Relaxed crystal structures

AgCd2GaS4 (Pmn21), relaxed in r2SCAN+rVV10:
{"group": "Pmn2_1", "cell": {"a": 8.133, "b": 6.889, "c": 6.606}, "sites": [["Ag", "2a", 0, 0.1605, 0], ["Cd", "4b", 0.247, 0.3234, 0.4951], ["Ga", "2a", 0, 0.8227, 0.4998], ["S", "2a", 0, 0.1339, 0.6159], ["S", "2a", 0, 0.8208, 0.1553], ["S", "4b", 0.2331, 0.6745, 0.6122]]}

KGaSb4 (Pnma), relaxed in r2SCAN+rVV10:
{"group": "Pnma", "cell": {"a": 10.384, "b": 4.218, "c": 17.774}, "sites": [["K", "4c", 0.1835, 0.25, 0.0664], ["Ga", "4c", 0.3127, 0.25, 0.8698], ["Sb", "4c", 0.0317, 0.25, 0.5513], ["Sb", "4c", 0.3349, 0.25, 0.4], ["Sb", "4c", 0.382, 0.25, 0.7258], ["Sb", "4c", 0.4349, 0.25, 0.2514]]}
